Relaxed point defects in TbNi4Si (Cmmm)

Each is one defect in a periodic cell, named by the atoms that it adds and removes. Nearby atoms may have rearranged, and its site needn't be the most stable one. Unless it was free, the lattice is the bulk crystal's, which may come from another functional.

One interstitial H atom (HNi8Si2Tb2), relaxed in r2SCAN with the lattice free:
13
Lattice="-5.1066 -0.0365 0 7.6303 -4.0327 -3.8882 7.6304 -4.0327 3.8882" pbc="T T T"
Tb 2.589 -4.069 -3.848
Ni 3.824 -2.049 -1.965
Si 5.086 -4.084 -1.904
Ni 1.27 -2.068 -1.858
Ni 11.454 -6.082 -1.843
Ni 12.811 -6.828 0.04
Ni 10.098 -5.337 0.04
Tb 7.582 -4.099 0.04
Ni 4.943 -2.821 0.04
H 1.271 -2.068 0.04
Ni -2.402 -1.314 0.04
Ni 1.271 -2.068 1.938
Si 5.086 -4.084 1.984
